Relaxed structures: ReTc on amorphous SiO2

The learned potential PET-MAD made the oxide and the electrode by melting and quenching. DFT then relaxed the atoms toward forces of 0.1 eV/Å.

A periodic stack of oxide and electrode (O68Re42Si34Tc42), relaxed in r2SCAN:
186
Lattice="10.5 0 0 0 10.5 0 0 0 25.194" pbc="T T T"
Si 6.327 4.782 0.295
O 8.73 2.636 0.351
Si 3.554 5.843 0.366
O 2.706 4.464 0.602
O 5.191 9.643 0.59
O 7.737 9.866 0.678
Si 3.85 0.067 0.822
O 5.059 5.584 0.827
Si 0.004 7.054 0.796
O 8.879 7.138 0.81
O 0.375 5.48 0.901
O 2.614 9.579 1.127
O 0.664 2.803 1.221
O 2.976 6.956 1.345
Si 1.321 4.29 1.431
O 7.456 4.894 1.446
Si 9.658 2.309 1.63
Si 8.083 6.293 1.943
O 3.885 1.177 2.015
O 0.717 7.958 1.953
Si 2.316 8.258 1.998
Si 8.026 -0.001 2.147
O 9.511 0.728 2.058
O 7.077 1.287 2.44
O 6.881 7.152 2.58
O 9.136 3.27 2.822
O 1.513 4.414 3.042
O 9.262 6.085 3.015
O 5.35 3.13 3.183
Si 4.165 1.961 3.415
O 2.996 8.492 3.428
O 7.715 9.465 3.371
Si 6.469 2.034 3.729
Si 7.004 8.07 3.91
O 2.82 2.47 4.155
O 5.248 1.092 4.347
Si 9.161 3.31 4.432
Si 1.592 3.522 4.394
O 5.478 8.135 4.497
Si 9.337 6.306 4.612
O 0.178 2.697 4.724
O 7.707 2.488 4.757
Si 3.843 8.106 4.755
O 8.097 7.35 4.922
O 0.353 6.726 4.978
O 9.011 4.766 5.116
O 3.222 6.622 5.219
O 1.725 4.58 5.624
O 3.411 9.202 5.845
Si 1.665 6.307 5.965
Tc 4.479 5.329 6.881
Tc 7.37 2.31 7.059
Tc 1.619 9.677 7.139
Tc 0.297 1.64 7.332
Tc 4.828 2.885 7.579
Tc 0.599 4.459 7.67
Tc 4.293 9.156 7.691
Re 3.03 1.014 8.197
Re 9.955 8.637 8.223
Tc 1.394 6.903 8.292
Tc 5.758 0.426 8.4
Tc 8.384 0.567 8.354
Tc 6.647 4.886 8.353
Re 7.325 8.681 8.447
Tc 9.233 3.182 8.577
Re 4.796 6.982 8.66
Tc 3.193 4.679 8.782
Re 9.285 6.087 8.9
Re 1.566 2.774 9.244
Re 0.303 0.207 9.434
Tc 2.549 9.061 9.431
Re 6.694 2.673 9.49
Re 4.23 2.465 10.137
Re 6.917 6.787 10.089
Re 0.549 5.143 10.41
Re 2.896 6.623 10.467
Re 8.4 9.22 10.567
Tc 8.229 4.315 10.723
Re 5.202 4.827 10.678
Re 0.38 8.185 10.672
Tc 4.799 8.709 10.727
Re 2.468 0.678 10.84
Re 8.559 1.403 10.83
Tc 5.84 0.285 10.889
Re 0.173 2.698 11.372
Tc 9.088 6.731 11.609
Re 2.766 4.132 11.817
Re 0.013 10.412 12.093
Re 6.604 2.569 12.163
Re 2.499 9.004 12.264
Re 6.862 7.97 12.508
Tc 6.814 5.458 12.617
Re 1.365 6.49 12.557
Tc 4.188 1.488 12.662
Re 4.333 6.7 12.657
Re 7.672 0.044 12.913
Tc 9.498 4.771 12.974
Tc 1.7 1.42 13.212
Re 9.446 8.499 13.403
Tc 4.988 9.429 13.378
Tc 9.075 2.16 13.532
Re 4.825 3.972 13.468
Re 1.038 3.741 13.846
Tc 7.292 3.776 14.479
Re 2.93 5.315 14.546
Re 6.066 1.328 14.609
Re 2.895 7.952 14.642
Tc 0.901 9.616 14.591
Re 8.164 6.417 14.657
Tc 3.41 0.13 14.83
Tc 0.443 6.666 14.903
Re 7.018 9.022 15.008
Re 3.365 2.654 15.121
Re 5.553 6.541 15.083
Tc 8.674 0.544 15.454
Re 0.779 1.63 15.625
Tc 9.659 4.041 15.698
Re 9.37 8.461 16.166
Tc 4.921 4.284 16.292
Tc 4.691 8.739 16.325
Re 1.563 4.248 16.568
Tc 6.997 2.553 16.695
Tc 7.528 5.087 16.735
Re 4.568 1.298 16.846
Re 3.535 6.272 16.86
Re 1.424 7.884 16.948
Tc 2.382 10.183 16.983
Tc 6.641 10.42 17.103
Tc 9.833 6.193 17.192
Tc 7.206 7.695 17.173
Tc 9.383 2.323 17.342
Tc 10.449 10.386 17.279
Tc 2.263 2.152 17.676
Tc 1.516 5.869 18.38
O 7.288 0.148 19.003
O 9.241 1.704 19.63
Si 6.862 8.295 19.641
O 6.291 6.731 19.813
O 1.668 1.777 19.865
Si 7.696 1.185 20.108
O 4.252 2.261 20.115
O 6.857 2.568 20.236
Si 0.112 1.826 20.473
O 1.331 5.472 20.465
O 5.816 9.19 20.726
O 5.216 4.608 20.822
Si 5.466 3.027 20.893
O 8.033 8.43 20.921
Si 2.935 1.913 20.951
O -0.001 3.272 21.226
Si 6.129 5.902 21.163
O 0.139 0.555 21.442
O 7.645 0.466 21.578
Si 1.248 4.214 21.608
O 2.968 7.143 21.618
O 7.549 5.321 21.727
Si 1.487 6.588 21.719
O 2.507 3.237 21.809
Si 7.053 9.435 21.785
O 3.162 0.64 21.884
O 0.446 7.774 21.921
O 5.435 6.846 22.308
O 5.276 2.572 22.452
O 1.231 5.339 22.781
Si 4.015 7.382 22.834
Si 0.035 0.286 23.025
O 7.697 2.663 23.16
Si 8.204 5.529 23.188
O 8.827 6.993 23.234
O 3.825 8.949 23.248
Si 10.041 8.006 23.262
O 9.527 9.551 23.304
Si 3.021 10.361 23.297
O 6.748 9.169 23.399
O 1.437 10.206 23.548
O 9.351 4.428 23.626
O 10.167 1.732 23.655
Si 6.219 2.386 23.74
Si 9.053 2.867 23.983
O 3.553 6.422 24.054
O 6.97 5.509 24.213
O 6.229 0.936 24.349
O 3.543 0.74 24.56
O 0.462 7.663 24.555
Si 6.494 9.945 24.821
O 5.844 3.33 24.996

A periodic stack of oxide and electrode (O68Re42Si34Tc42), relaxed in r2SCAN:
186
Lattice="10.5 0 0 0 10.5 0 0 0 27.2077" pbc="T T T"
O 1.725 6.933 0.082
O 5.198 4.756 0.316
O 6.357 7.164 0.265
Si 3.033 7.782 0.51
Si 4.976 3.23 0.804
O 9.017 3.379 1.036
Si 10.374 4.267 1.039
Si 5.473 6.138 1.126
O 7.045 9.589 1.131
O 6.416 2.625 1.188
O 1.248 3.426 1.211
O 2.648 9.111 1.343
O 4.036 6.854 1.394
Si 7.844 2.704 1.927
O 2.198 1.166 1.979
O 3.866 3.249 1.994
O 8.31 1.197 2.234
Si 2.331 2.758 2.203
O 10.238 5.296 2.274
Si 7.844 10.163 2.392
O 6.312 5.753 2.466
O 9.168 9.255 2.537
Si 2.419 10.165 2.531
O 7.575 3.539 3.294
O 1.129 9.716 3.374
O 3.675 10.23 3.549
O 1.989 3.223 3.714
Si 7.06 5.021 3.708
Si 10.259 8.952 3.678
O 6.915 10.071 3.706
Si 10.006 5.874 3.756
O 0.015 7.39 3.775
O 8.424 5.801 4.153
O 4.715 7.221 4.472
O 10.337 1.569 4.753
O 0.514 5.13 4.786
O 5.937 4.912 4.898
Si 1.824 4.218 4.978
Si 3.753 0.057 5.135
O 9.682 9.482 5.101
O 3.23 5 5.226
Si 4.634 5.797 5.288
Si 6.612 10.372 5.261
O 5.226 0.724 5.387
O 2.485 0.946 5.56
Si 9.481 0.474 5.66
Si 1.095 1.685 5.846
O 7.897 0.678 5.89
Si 4.908 8.103 5.874
O 6.32 8.909 5.949
O 3.698 9.163 5.962
O 1.458 3.209 6.215
O 4.782 6.673 6.734
O 0.124 0.756 6.877
Tc 9.419 4.634 8.553
Tc 0.33 10.129 8.631
Tc 4.278 7.028 8.918
Tc 3.465 4.122 9.024
Tc 1.282 5.877 9.159
Tc 6.885 8.425 9.234
Tc 9.932 7.657 9.36
Re 7.5 5.994 9.538
Re 2.07 8.301 9.451
Tc 6.759 1.044 9.615
Tc 4.327 1.811 9.804
Tc 10.019 1.929 9.759
Re 4.632 9.5 9.811
Re 8.775 9.908 9.86
Re 7.88 3.248 10.045
Tc 2.24 0.454 10.102
Tc 1.33 3.578 10.131
Re 5.5 4.563 10.246
Re 9.756 5.297 10.833
Re 3.212 6.01 10.97
Re 5.523 7.359 11.272
Re 8.348 7.647 11.489
Re 0.8 7.087 11.612
Re 3.053 8.769 11.646
Tc 0.104 9.642 11.644
Tc 6.484 9.861 11.564
Re 6.156 2.405 11.827
Tc 3.518 3.279 11.769
Tc 1.262 1.683 11.915
Tc 8.557 0.88 12.003
Re 7.365 5.12 12.066
Re 4.176 0.646 12.231
Re 9.561 3.136 12.154
Tc 1.365 4.607 12.597
Re 4.853 5.141 12.904
Tc 2.788 6.883 13.46
Re 4.838 8.748 13.583
Re 8.466 9.261 13.55
Re 9.399 5.616 13.659
Re 6.92 7.056 13.783
Re 2.176 10.065 13.765
Tc 6.53 0.521 13.934
Re 0.384 8.312 13.907
Tc 10.313 0.776 13.979
Re 2.49 2.154 14.044
Tc 8.105 2.665 14.159
Re 5.072 2.8 14.214
Re 0.306 3.498 14.658
Tc 6.852 4.731 14.805
Re 3.073 4.546 14.854
Tc 4.3 0.334 15.197
Re 1.009 6.15 15.155
Re 4.637 6.691 15.309
Re 8.941 7.675 15.595
Tc 6.38 8.915 15.629
Tc 2.828 8.498 15.651
Tc 8.412 0.106 15.882
Re 1.166 1.202 16.252
Tc 6.351 1.978 16.338
Re 9.164 5.06 16.341
Re 9.235 2.41 16.461
Re 0.416 9.216 16.475
Re 3.459 2.454 16.558
Re 6.843 6.453 16.678
Tc 5.085 4.414 16.772
Tc 1.196 3.92 17.062
Re 2.873 6.074 17.236
Tc 0.218 6.657 17.556
Re 3.487 10.425 17.632
Re 4.811 7.882 17.674
Re 6.033 10.274 17.689
Re 8.271 8.711 17.832
Tc 7.4 3.978 17.918
Re 2.157 8.438 18.218
Tc 10.117 0.567 18.278
Tc 7.865 1.475 18.408
Tc 5.115 2.258 18.585
Tc 3.278 3.902 18.629
Tc 1.999 1.634 18.655
Tc 9.946 3.813 18.67
Tc 5.464 5.719 18.864
Tc 8.55 6.158 18.905
Tc 10.279 8.806 19.126
Tc 6.7 7.844 19.401
O 1.693 7.992 20.114
O 10.474 4.07 20.899
Si 9.7 5.647 21.035
O 0.803 1.347 21.188
O 9.957 8.809 21.406
Si 0.965 8.005 21.516
O 8.875 2.244 21.739
Si 10.418 2.665 21.725
O 0.447 6.512 21.891
O 6.236 2.091 22.076
O 7.914 10.339 22.15
O 8.607 5.469 22.294
O 1.774 9.229 22.309
Si 1.267 0.281 22.413
Si 7.695 1.412 22.426
O 3.318 6.576 22.715
O 6.187 6.681 22.744
Si 9.235 9.563 22.668
O 2.422 1.197 23.086
O 10.35 0.111 23.243
O 0.499 2.948 23.241
O 2.897 3.961 23.19
Si 7.38 5.67 23.298
Si 4.759 6.979 23.458
Si 6.242 2.737 23.614
O 6.632 4.282 23.627
Si 2.033 2.674 23.692
O 8.794 8.548 23.807
Si 3.04 5.416 23.883
O 4.694 8.515 23.948
O 7.544 1.803 24.03
O 4.914 2.439 24.436
O 4.468 5.821 24.618
O 7.941 6.292 24.706
O 1.863 5.55 24.973
Si 8.893 7.551 25.066
O 3.879 0.171 25.343
O 2.422 2.436 25.254
O 10.436 7.178 25.313
Si 4.577 9.226 25.397
Si 3.896 1.772 25.493
O 6.067 9.368 25.986
Si 0.903 6.174 26.114
O 3.732 8.245 26.349
O 8.412 8.304 26.415
O 10.498 5.044 26.838
O 4.372 2.203 26.949
Si 6.974 8.599 27.072

A periodic stack of oxide and electrode (O68Re42Si34Tc42), relaxed in r2SCAN:
186
Lattice="10.5 0 0 0 10.5 0 0 0 27.8084" pbc="T T T"
O 4.868 1.878 0.114
O 8.013 8.929 0.592
Si 9.442 8.167 0.82
O 2.709 0.838 1.114
Si 6.528 9.329 1.075
Si 5.472 1.737 1.599
O 10.291 9.26 1.617
O 6.302 0.35 1.707
O 9.659 6.806 1.732
O 6.112 3.15 2.176
O 6.29 8.171 2.155
O 1.773 6.531 2.371
O 0.66 0.964 2.457
O 3.905 4.822 2.515
Si 2.283 1.248 2.663
O 4.161 2.031 2.678
Si 0.221 6.218 2.84
Si 10.226 10.255 2.855
O 0.102 4.606 3.023
Si 4.764 3.566 3.066
Si 3.125 6.113 3.178
O 8.756 0.327 3.336
O 4.199 7.307 3.343
O 1.902 2.7 3.415
Si 5.728 7.774 3.576
O 2.811 0.072 3.705
Si 0.525 3.379 4.009
O 0.281 9.493 4.164
O 9.624 2.583 4.316
O 6.621 6.646 4.34
O 10.435 6.837 4.319
O 5.892 9.103 4.505
O 4.998 3.76 4.628
Si 8.707 1.286 4.66
O 2.619 5.777 4.657
O 7.15 1.583 5.098
Si 3.142 10.476 5.294
O 4.317 1.121 5.44
O 1.028 3.861 5.489
Si 0.231 9.906 5.724
O 9.517 0.517 5.89
Si 7.005 6.463 5.926
Si 10.192 6.941 5.919
Si 5.81 1.391 6.045
Si 2.037 5.036 5.961
O 3.866 9.155 5.987
O 1.692 0.054 6.062
O 8.629 6.412 6.081
Si 5.491 9.08 6.079
Si 4.97 4.104 6.23
O 6.137 5.203 6.434
O 10.321 8.497 6.458
O 3.433 4.493 6.646
O 0.972 6.133 6.655
O 6.284 7.779 6.69
O 6.097 10.435 6.805
O 5.555 2.731 6.93
Tc 9.501 2.232 8.12
Tc 6.84 7.461 8.923
Tc 6.532 10.342 9.044
Tc 9.623 8.782 9.141
Re 8.787 6.034 9.226
Tc 0.871 6.107 9.173
Tc 0.377 3.686 9.389
Re 0.563 0.655 9.505
Tc 2.606 2.352 9.588
Tc 3.601 7.101 9.589
Tc 5.578 2.389 9.734
Tc 5.87 5.216 9.653
Re 8.1 3.662 9.885
Re 8.458 1.03 9.984
Re 3.651 0.078 10.058
Tc 3.459 4.534 10.104
Re 1.702 8.886 10.185
Re 5.237 8.717 10.448
Re 7.806 9.002 10.945
Re 9.984 7.319 11.118
Re 9.986 4.706 11.546
Tc 7.522 6.217 11.451
Re 1.971 6.421 11.458
Tc 6.245 0.805 11.576
Re 0.858 2.172 11.584
Re 10.044 10.135 11.715
Tc 6.195 3.709 11.761
Tc 3.815 2.253 11.932
Re 4.796 6.013 11.921
Re 2.293 0.127 12.169
Tc 8.561 2.3 12.268
Tc 3.581 8.397 12.442
Re 2.236 4.266 12.673
Re 6.146 8.437 12.897
Re 0.867 8.345 13.018
Re 8.68 7.653 13.373
Tc 7.925 10.426 13.477
Tc 8.297 4.745 13.602
Tc 4.761 0.159 13.692
Re 0.148 3.292 13.79
Re 6.167 2.313 13.89
Re 4.473 4.219 13.929
Tc 0.135 0.547 14.029
Tc 0.308 5.972 14.033
Re 2.894 6.532 14.065
Tc 6.228 6.211 14.213
Tc 2.619 1.775 14.303
Tc 2.422 9.539 14.526
Re 8.526 2.215 14.921
Re 4.729 8.306 15.126
Re 7.288 8.807 15.351
Re 10.464 8.497 15.454
Re 2.085 4.035 15.634
Tc 6.748 4.171 15.796
Re 8.704 6.587 15.784
Tc 6.622 0.756 15.93
Re 9.685 4.366 16.049
Re 4.488 2.881 16.204
Re 4.106 5.767 16.174
Re 3.994 0.299 16.265
Re 0.374 2.123 16.256
Re 9.18 0.016 16.435
Tc 1.101 6.289 16.589
Re 2.75 8.118 16.765
Re 1.491 10.462 16.814
Re 6.313 6.741 17.034
Tc 8.337 2.41 17.609
Re 5.784 9.288 17.634
Tc 8.401 8.307 17.681
Tc 2.506 2.163 17.936
Re 7.938 5.047 18.046
Tc 0.392 3.903 18.162
Tc 5.457 4.268 18.197
Tc 2.886 4.802 18.222
Tc 0.408 8.668 18.19
Re 5.203 1.455 18.343
Tc 9.96 6.311 18.494
Re 4.268 7.173 18.499
Tc 10.356 1.135 18.55
Tc 3.507 9.859 18.615
Tc 7.501 0.201 18.66
Tc 2.038 6.771 19.311
Tc 7.07 2.902 19.485
Tc 3.876 2.96 19.735
Si 0.252 9.353 20.467
O 7.724 0.201 20.642
O 0.304 0.577 20.766
O 6.943 8.203 21.211
O 1.679 9.035 21.309
O 9.523 8.943 21.516
O 2.648 6.64 21.621
Si 7.972 9.443 21.594
O 5.242 6.119 21.702
O 4.333 8.595 21.916
O 1.056 2.746 22.011
Si 5.692 7.665 22.055
Si 2.753 8.23 22.132
Si 0.517 1.228 22.224
O 3.279 4.144 22.159
Si 3.808 5.679 22.312
Si 1.91 3.707 22.98
O 7.615 9.777 23.17
O 1.482 0.381 23.289
O 9.751 1.101 23.291
O 1.077 5.021 23.463
O 6.126 7.691 23.627
O 2.448 8.199 23.732
O 3.878 6.043 23.9
O 2.32 2.921 24.333
Si 6.934 8.902 24.337
Si 0.247 0.344 24.394
Si 3.121 7.175 24.803
O 10.041 6.601 24.929
Si 0.754 5.523 24.994
O 10.37 9.378 24.955
O 5.869 9.779 25.206
O 8.045 8.275 25.34
O 0.523 1.398 25.611
O 2 6.354 25.629
Si 9.627 8.053 25.564
Si 1.448 2.74 25.697
O 4.015 8.006 25.849
O 0.585 4.131 25.861
Si 4.728 9.393 26.288
O 3.618 0.072 26.492
O 2.499 2.493 26.895
O 9.991 7.917 27.139
Si 3.382 1.301 27.533
O 5.451 9.158 27.713
